Relaxed crystal structures

CaBi2Se4 (R-3m), relaxed in r2SCAN:
{"group": "R-3m", "cell": {"a": 4.179, "c": 40.66}, "sites": [["Ca", "3a", 0, 0, 0], ["Bi", "6c", 0, 0, 0.4238], ["Se", "6c", 0, 0, 0.128], ["Se", "6c", 0, 0, 0.2915]]}

NaCaBiF6 (P3), relaxed in r2SCAN:
{"group": "P3", "cell": {"a": 6.03, "c": 3.659}, "sites": [["Na", "1a", 0, 0, 0], ["Ca", "1b", "1/3", "2/3", 0.2523], ["Bi", "1c", "2/3", "1/3", 0.7309], ["F", "3d", 0.0817, 0.6942, 0.7483], ["F", "3d", 0.3884, 0.084, 0.2428]]}

CaBiSe2Br (C2/m), relaxed in r2SCAN:
{"group": "C2/m", "cell": {"a": 13.932, "b": 4.174, "c": 10.563, "beta": 91.92}, "sites": [["Ca", "2a", 0, 0, 0], ["Ca", "2c", 0, 0, 0.5], ["Bi", "4i", 0.2806, 0, 0.3159], ["Se", "4i", 0.0948, 0, 0.7495], ["Se", "4i", 0.3577, 0, 0.5558], ["Br", "4i", 0.3723, 0, 0.9096]]}
